Relaxed structures: Im-3m Na(110) on P63/mmc Mo2GaC(0001)

5 cells of Na(110) on 8 of Mo2GaC(0001), with [1-10] along [11-20]; the film is strained by +3.0% and +0.9% in the plane and −1.1% along its normal. The learned potential PET-MAD placed the film on the substrate, for up to three pairs of terminations. DFT then relaxed up to 6 Å on each side of the interface, with the rest of the substrate held and the rest of the film rigid, and the same atoms of each slab alone.

The interface (C16Ga16Mo32Na20), relaxed in r2SCAN+rVV10:
84
Lattice="-6.0923 0 0 3.0461 -10.5521 0 0 0 35.84" pbc="T T F"
Ga -3.043 -8.79 6.617
Ga 0.003 -8.79 6.617
Ga -1.52 -6.152 6.617
Ga 1.526 -6.152 6.617
Ga -3.044 -3.514 6.617
Ga 0.003 -3.514 6.617
Ga -4.566 -0.876 6.617
Ga -1.52 -0.876 6.617
Mo -1.521 -9.666 8.704
Mo 1.525 -9.666 8.704
Mo -3.044 -7.029 8.704
Mo 0.003 -7.029 8.704
Mo -4.567 -4.391 8.704
Mo -1.521 -4.391 8.704
Mo -3.044 -1.753 8.704
Mo 0.003 -1.753 8.704
C -3.046 -10.547 9.867
C 0 -10.547 9.867
C -1.523 -7.909 9.867
C 1.523 -7.909 9.867
C -3.046 -5.271 9.867
C 0 -5.271 9.867
C -4.569 -2.633 9.867
C -1.523 -2.633 9.867
Mo -3.044 -8.789 11.049
Mo 0.002 -8.789 11.049
Mo -1.521 -6.151 11.049
Mo 1.525 -6.151 11.049
Mo -3.044 -3.513 11.049
Mo 0.002 -3.513 11.049
Mo -4.567 -0.875 11.049
Mo -1.521 -0.875 11.049
Ga -1.523 -9.673 13.146
Ga 1.523 -9.673 13.146
Ga -3.046 -7.035 13.146
Ga 0 -7.035 13.146
Ga -4.569 -4.397 13.146
Ga -1.523 -4.397 13.146
Ga -3.046 -1.759 13.146
Ga 0 -1.759 13.146
Mo -3.055 -8.794 15.229
Mo -0.002 -8.795 15.231
Mo -1.527 -6.154 15.224
Mo 1.518 -6.147 15.235
Mo -3.063 -3.514 15.228
Mo 0.007 -3.514 15.231
Mo -4.574 -0.875 15.244
Mo -1.527 -0.875 15.229
C -1.523 -7.922 16.401
C 1.522 -7.892 16.433
C -3.068 -5.278 16.424
C 0.015 -5.272 16.426
C -1.522 -2.659 16.399
C -4.571 -2.608 16.442
C -6.085 -0.002 16.437
C -3.061 -0.003 16.438
Mo 1.522 -9.657 17.504
Mo -3.025 -7.039 17.532
Mo -0.013 -7.032 17.53
Mo -4.567 -4.36 17.541
Mo -1.528 -4.424 17.511
Mo -3.001 -1.768 17.537
Mo -0.035 -1.765 17.544
Mo -1.525 -9.664 17.551
Na 1.612 -5.918 20.301
Na -4.481 -1.464 20.314
Na 1.65 -10.169 20.445
Na -1.434 -7.925 20.352
Na -1.387 -3.495 20.397
Na 2.022 -7.923 23.448
Na -1.025 -5.805 23.431
Na -4.075 -3.691 23.382
Na -1.021 -10.03 23.456
Na -1.012 -1.582 23.528
Na 2.04 -10.03 26.486
Na -1.006 -7.92 26.486
Na -4.053 -5.809 26.486
Na -1.006 -3.699 26.486
Na -4.053 -1.589 26.486
Na -1.006 -10.026 29.409
Na 2.04 -7.916 29.409
Na -1.006 -5.805 29.409
Na -4.053 -3.695 29.409
Na -1.006 -1.585 29.409

The strained slab of Im-3m Na(110) alone (Na20), relaxed in r2SCAN+rVV10:
20
Lattice="-6.0923 0 0 3.0461 -10.5521 0 0 0 22.4" pbc="T T F"
Na 2.071 -10.059 6.842
Na -0.967 -7.949 6.834
Na -4.018 -5.838 6.848
Na -0.973 -3.73 6.832
Na -4.012 -1.619 6.831
Na -0.987 -10.059 9.711
Na 2.059 -7.948 9.721
Na -0.985 -5.837 9.713
Na -4.028 -3.721 9.719
Na -0.989 -1.625 9.716
Na 2.067 -10.056 12.646
Na -0.979 -7.946 12.646
Na -4.025 -5.835 12.646
Na -0.979 -3.725 12.646
Na -4.025 -1.614 12.646
Na -0.979 -10.052 15.569
Na 2.067 -7.942 15.569
Na -0.979 -5.831 15.569
Na -4.025 -3.721 15.569
Na -0.979 -1.61 15.569

The interface (C16Ga16Mo32Na20), relaxed in r2SCAN+rVV10:
84
Lattice="-6.0923 0 0 3.0461 -10.5521 0 0 0 35.84" pbc="T T F"
Mo -3.043 -8.79 6.779
Mo 0.003 -8.79 6.779
Mo -1.52 -6.152 6.779
Mo 1.526 -6.152 6.779
Mo -3.043 -3.514 6.779
Mo 0.003 -3.514 6.779
Mo -4.566 -0.876 6.779
Mo -1.52 -0.876 6.779
C -3.045 -10.548 7.872
C 0.001 -10.548 7.872
C -1.522 -7.91 7.872
C 1.524 -7.91 7.872
C -3.045 -5.272 7.872
C 0.001 -5.272 7.872
C -4.569 -2.634 7.872
C -1.522 -2.634 7.872
Mo -1.521 -9.671 9.109
Mo 1.525 -9.671 9.109
Mo -3.044 -7.033 9.109
Mo 0.002 -7.033 9.109
Mo -4.567 -4.395 9.109
Mo -1.521 -4.395 9.109
Mo -3.044 -1.757 9.109
Mo 0.002 -1.757 9.109
Ga -3.046 -8.793 11.191
Ga 0 -8.793 11.191
Ga -1.523 -6.155 11.191
Ga 1.523 -6.155 11.191
Ga -3.046 -3.517 11.191
Ga 0 -3.517 11.191
Ga -4.569 -0.879 11.191
Ga -1.523 -0.879 11.191
Mo -1.509 -9.656 13.285
Mo 1.528 -9.668 13.287
Mo -3.044 -7.033 13.279
Mo 0.012 -7.038 13.271
Mo -4.558 -4.397 13.255
Mo -1.511 -4.386 13.266
Mo -3.029 -1.744 13.277
Mo 0 -1.75 13.277
C -3.025 -10.537 14.448
C -3.026 -5.274 14.441
C 0.029 -5.28 14.431
C -4.583 -2.626 14.422
C 0.017 -10.547 14.482
C -1.53 -7.914 14.472
C 1.526 -7.915 14.467
C -1.515 -2.627 14.465
Mo -3.053 -8.806 15.629
Mo 0.03 -8.77 15.605
Mo -1.491 -6.152 15.589
Mo 1.544 -6.136 15.607
Mo -3.066 -3.5 15.564
Mo 0.005 -3.528 15.584
Mo -4.564 -0.891 15.603
Mo -1.493 -0.858 15.634
Ga -1.788 -4.244 17.738
Ga -2.648 -10.355 17.76
Ga -2.567 -7.105 17.83
Ga 0.107 -7 17.787
Ga -4.542 -4.621 17.837
Ga -2.999 -1.652 17.793
Ga 1.034 -9.672 17.866
Ga 0.192 -2.318 17.924
Na -1.045 -9.031 20.011
Na -1.105 -0.837 20.247
Na 1.991 -7.093 20.286
Na -0.76 -5.164 20.26
Na -3.814 -3.066 20.311
Na -3.812 -0.749 23.238
Na 2.289 -9.22 23.303
Na -0.757 -7.141 23.317
Na -0.745 -2.918 23.296
Na -3.79 -5.031 23.357
Na -0.725 -9.229 26.352
Na -3.772 -7.118 26.352
Na -0.725 -5.008 26.352
Na -3.772 -2.897 26.352
Na -0.725 -0.787 26.352
Na 2.321 -9.225 29.275
Na -0.725 -7.114 29.275
Na -3.771 -5.004 29.275
Na -0.725 -2.893 29.275
Na -3.771 -0.783 29.275
